Relaxed surfaces of Co2V2O7 (P-1)

Miller indices refer to the conventional cell with roughly a = 4.9 Å, b = 5.4 Å, c = 10.6 Å, alpha = 101.0°, beta = 102.4°, gamma = 98.5°. A slab's termination, or an adsorbate's site, needn't be the most stable one. Unless it was free, the lattice is the bulk crystal's, which may come from another functional.

A (001) slab (8 Co, 28 O and 8 V atoms), relaxed in r2SCAN:
44
Lattice="6.7215 0 0 -0.6758 7.7506 0 0 0 23.6619" pbc="T T F"
O 0.702 0.683 5.941
O 3.693 4.127 5.875
O 4.524 0.58 6.108
O 0.861 4.189 6.127
Co 5.625 4.345 6.352
Co 2.606 0.718 6.495
V 6.039 0.078 6.709
O 5.448 6.158 6.807
V 2.353 3.873 6.852
O 2.418 2.295 7.582
O 5.48 3.08 7.758
O 1.764 7.193 7.874
O 6.132 0.533 8.523
O 2.543 4.701 8.456
V 5.76 2.215 9.118
V 2.083 6.273 9.183
Co 2.427 2.824 9.659
O 0.401 2.972 9.894
Co 5.464 6.846 9.967
O 4.326 2.287 10.062
O 0.602 6.173 10.088
O 3.385 6.984 10.066
O 2.167 1.313 11.101
O 2.432 4.366 11.096
O 5.215 5.177 11.074
Co 0.353 4.503 11.195
O 6.093 0.627 11.268
Co 4.067 0.775 11.505
V 0.734 1.384 12.044
V 3.734 5.077 11.979
O 0.361 3.066 12.639
O 3.276 6.65 12.706
O 4.052 4.158 13.288
O 1.013 0.519 13.404
O 4.076 1.304 13.58
V 3.465 7.476 14.31
O 0.369 5.192 14.353
V 0.454 3.522 14.452
Co 3.887 2.881 14.667
Co 0.193 7.004 14.81
O 4.956 7.161 15.035
O 1.969 3.019 15.054
O 5.791 2.918 15.221
O 2.125 7.222 15.287

A (001) slab with O added as an adsorbate (8 Co, 29 O and 8 V atoms, net moment 2 μB), relaxed in r2SCAN with the first 14 atoms held:
45
Lattice="6.7215 0 0 -0.6758 7.7506 0 0 0 23.6619" pbc="T T F"
O 0.702 0.683 5.941
O 3.693 4.127 5.875
O 4.524 0.58 6.108
O 0.861 4.189 6.127
Co 5.625 4.345 6.352
Co 2.606 0.718 6.495
V 6.039 0.078 6.709
O 5.448 6.158 6.807
V 2.353 3.873 6.852
O 2.418 2.295 7.582
O 5.48 3.08 7.758
O 1.764 7.193 7.874
O 6.132 0.533 8.523
O 2.543 4.701 8.456
V 5.78 2.219 9.114
V 2.078 6.265 9.175
Co 2.447 2.862 9.726
O 0.397 3 9.887
O 4.316 2.267 10.039
Co 5.489 6.866 9.981
O 3.415 6.965 10.022
O 0.602 6.184 10.093
O 2.393 4.429 11.123
O 5.195 5.196 11.099
O 2.176 1.367 11.236
O 6.115 0.636 11.317
Co 0.332 4.507 11.264
Co 4.06 0.743 11.414
V 3.69 5.211 11.971
V 0.736 1.34 12.179
O 3.248 6.848 12.611
O 0.333 3.03 12.694
O 3.959 4.366 13.334
O 1.005 0.439 13.523
O 4.061 1.451 13.831
O 0.363 5.387 14.028
V 3.461 7.562 14.286
V 0.428 3.743 14.418
Co 3.856 3.114 14.742
O 4.976 7.126 14.88
O 1.926 3.277 15.078
Co 0.185 7.009 15.065
O 5.765 3.253 15.249
O 2.123 7.119 15.202
O 0.061 6.542 16.583

A (001) slab with O added as an adsorbate (8 Co, 29 O and 8 V atoms), relaxed in r2SCAN with the first 14 atoms held:
45
Lattice="6.7215 0 0 -0.6758 7.7506 0 0 0 23.6619" pbc="T T F"
O 0.702 0.683 5.941
O 3.693 4.127 5.875
O 4.524 0.58 6.108
O 0.861 4.189 6.127
Co 5.625 4.345 6.352
Co 2.606 0.718 6.495
V 6.039 0.078 6.709
O 5.448 6.158 6.807
V 2.353 3.873 6.852
O 2.418 2.295 7.582
O 5.48 3.08 7.758
O 1.764 7.193 7.874
O 6.132 0.533 8.523
O 2.543 4.701 8.456
V 5.777 2.214 9.111
V 2.085 6.268 9.176
Co 2.454 2.834 9.717
O 0.404 2.979 9.88
Co 5.487 6.858 9.978
O 3.411 6.974 10.031
O 4.323 2.257 10.051
O 0.607 6.174 10.094
O 2.401 4.39 11.116
O 5.2 5.181 11.082
O 2.166 1.344 11.223
Co 0.334 4.491 11.228
O 6.127 0.61 11.333
Co 4.079 0.76 11.47
V 3.699 5.162 11.963
V 0.741 1.34 12.173
O 3.22 6.776 12.614
O 0.339 3.031 12.67
O 3.992 4.32 13.323
O 1.019 0.46 13.542
O 4.063 1.436 13.627
O 0.387 5.326 14.157
V 3.458 7.572 14.233
V 0.444 3.672 14.432
Co 3.873 3.03 14.692
O 4.964 7.19 14.858
O 1.948 3.167 15.056
Co 0.194 7.062 15.065
O 5.774 3.128 15.228
O 2.153 7.226 15.223
O 0.062 6.584 16.572

A (001) slab with O2H added as an adsorbate (8 Co, 1 H, 30 O and 8 V atoms, net moment 3 μB), relaxed in r2SCAN with the first 14 atoms held:
47
Lattice="6.7215 0 0 -0.6758 7.7506 0 0 0 23.6619" pbc="T T F"
O 0.702 0.683 5.941
O 3.693 4.127 5.875
O 4.524 0.58 6.108
O 0.861 4.189 6.127
Co 5.625 4.345 6.352
Co 2.606 0.718 6.495
V 6.039 0.078 6.709
O 5.448 6.158 6.807
V 2.353 3.873 6.852
O 2.418 2.295 7.582
O 5.48 3.08 7.758
O 1.764 7.193 7.874
O 6.132 0.533 8.523
O 2.543 4.701 8.456
V 5.775 2.216 9.113
V 2.08 6.266 9.176
Co 2.45 2.847 9.723
O 0.4 2.986 9.888
O 4.316 2.261 10.043
Co 5.488 6.868 9.981
O 3.407 6.969 10.035
O 0.602 6.181 10.093
O 2.394 4.416 11.119
O 5.194 5.192 11.081
O 2.175 1.366 11.246
Co 0.328 4.501 11.234
O 6.111 0.633 11.321
Co 4.064 0.747 11.449
V 3.694 5.192 11.962
V 0.729 1.352 12.176
O 3.242 6.816 12.631
O 0.325 3.048 12.686
O 3.984 4.338 13.315
O 0.99 0.461 13.529
O 4.063 1.437 13.773
O 0.377 5.38 14.092
V 3.44 7.554 14.287
V 0.437 3.729 14.42
Co 3.869 3.083 14.713
O 4.945 7.154 14.933
Co 0.172 7.043 15.022
O 1.938 3.249 15.074
O 2.096 7.165 15.226
O 5.775 3.231 15.266
O -0.09 6.481 16.659
O 0.964 5.771 17.252
H 0.459 5.148 17.799

A (001) slab with O2H added as an adsorbate (8 Co, 1 H, 30 O and 8 V atoms, net moment 1 μB), relaxed in r2SCAN with the first 14 atoms held:
47
Lattice="6.7215 0 0 -0.6758 7.7506 0 0 0 23.6619" pbc="T T F"
O 0.702 0.683 5.941
O 3.693 4.127 5.875
O 4.524 0.58 6.108
O 0.861 4.189 6.127
Co 5.625 4.345 6.352
Co 2.606 0.718 6.495
V 6.039 0.078 6.709
O 5.448 6.158 6.807
V 2.353 3.873 6.852
O 2.418 2.295 7.582
O 5.48 3.08 7.758
O 1.764 7.193 7.874
O 6.132 0.533 8.523
O 2.543 4.701 8.456
V 5.773 2.214 9.112
V 2.082 6.267 9.176
Co 2.449 2.83 9.711
O 0.398 2.982 9.887
O 4.318 2.259 10.047
Co 5.485 6.861 9.978
O 3.407 6.969 10.038
O 0.604 6.173 10.093
O 2.403 4.389 11.12
O 5.2 5.192 11.093
O 2.164 1.348 11.202
Co 0.333 4.494 11.23
O 6.114 0.62 11.325
Co 4.069 0.76 11.467
V 3.693 5.172 11.967
V 0.736 1.353 12.153
O 3.193 6.778 12.629
O 0.348 3.042 12.676
O 3.997 4.337 13.33
O 1.021 0.468 13.514
O 4.037 1.442 13.624
O 0.435 5.317 14.184
V 3.412 7.582 14.244
V 0.468 3.664 14.442
Co 3.893 3.036 14.689
O 4.906 7.219 14.904
Co 0.104 7.059 14.991
O 1.972 3.155 15.071
O 5.785 3.13 15.232
O 2.142 7.256 15.289
O -0.002 6.557 16.681
H 1.8 6.185 16.893
O 0.976 5.696 17.116

A (001) slab with O2H added as an adsorbate (8 Co, 1 H, 30 O and 8 V atoms, net moment 1 μB), relaxed in r2SCAN with the first 14 atoms held:
47
Lattice="6.7215 0 0 -0.6758 7.7506 0 0 0 23.6619" pbc="T T F"
O 0.702 0.683 5.941
O 3.693 4.127 5.875
O 4.524 0.58 6.108
O 0.861 4.189 6.127
Co 5.625 4.345 6.352
Co 2.606 0.718 6.495
V 6.039 0.078 6.709
O 5.448 6.158 6.807
V 2.353 3.873 6.852
O 2.418 2.295 7.582
O 5.48 3.08 7.758
O 1.764 7.193 7.874
O 6.132 0.533 8.523
O 2.543 4.701 8.456
V 5.774 2.214 9.111
V 2.083 6.268 9.176
Co 2.452 2.83 9.712
O 0.4 2.978 9.887
O 4.321 2.258 10.048
Co 5.484 6.862 9.982
O 3.407 6.973 10.036
O 0.603 6.173 10.093
O 2.403 4.388 11.114
O 5.198 5.193 11.096
O 2.166 1.348 11.205
Co 0.331 4.495 11.221
O 6.115 0.62 11.328
Co 4.07 0.759 11.472
V 3.692 5.161 11.971
V 0.736 1.358 12.153
O 3.189 6.766 12.631
O 0.352 3.051 12.675
O 3.991 4.317 13.33
O 1.02 0.478 13.516
O 4.049 1.432 13.616
O 0.432 5.312 14.221
V 3.419 7.574 14.245
V 0.467 3.654 14.449
Co 3.89 3.018 14.691
O 4.904 7.201 14.906
Co 0.102 7.061 14.99
O 1.97 3.142 15.077
O 5.786 3.11 15.232
O 2.16 7.259 15.305
O 0.027 6.63 16.71
H 1.841 6.325 16.792
O 1.054 5.85 17.165

A (001) slab with OH added as an adsorbate (8 Co, 1 H, 29 O and 8 V atoms, net moment 0.8 μB), relaxed in r2SCAN with the first 14 atoms held:
46
Lattice="6.7215 0 0 -0.6758 7.7506 0 0 0 23.6619" pbc="T T F"
O 0.702 0.683 5.941
O 3.693 4.127 5.875
O 4.524 0.58 6.108
O 0.861 4.189 6.127
Co 5.625 4.345 6.352
Co 2.606 0.718 6.495
V 6.039 0.078 6.709
O 5.448 6.158 6.807
V 2.353 3.873 6.852
O 2.418 2.295 7.582
O 5.48 3.08 7.758
O 1.764 7.193 7.874
O 6.132 0.533 8.523
O 2.543 4.701 8.456
V 5.74 2.209 9.107
V 2.056 6.271 9.212
Co 2.274 2.734 9.609
O 4.233 2.239 9.92
O 0.307 3.024 9.922
Co 5.39 6.745 9.977
O 0.565 6.132 10.084
O 3.334 6.971 10.155
O 2.393 4.274 11.003
O 5.167 5.011 10.969
O 2.123 1.227 11.053
O 6.06 0.554 11.239
Co 4.05 0.927 11.432
Co 0.4 4.485 11.412
V 3.842 4.43 11.882
V 0.735 1.145 12.081
O 4.176 2.905 12.512
O 0.425 2.776 12.63
O 3.525 5.494 13.23
O 1.046 0.165 13.387
O 4.16 0.547 13.444
O 0.313 5.035 13.362
Co 3.889 2.312 14.307
V 0.465 3.462 14.435
V 3.608 6.838 14.364
Co 0.363 6.427 14.624
O 2.013 2.832 14.773
O 5.778 2.665 14.921
O 5.1 6.734 15.143
O 2.175 6.765 15.277
O 0.327 4.808 15.817
H 6.207 4.755 16.283
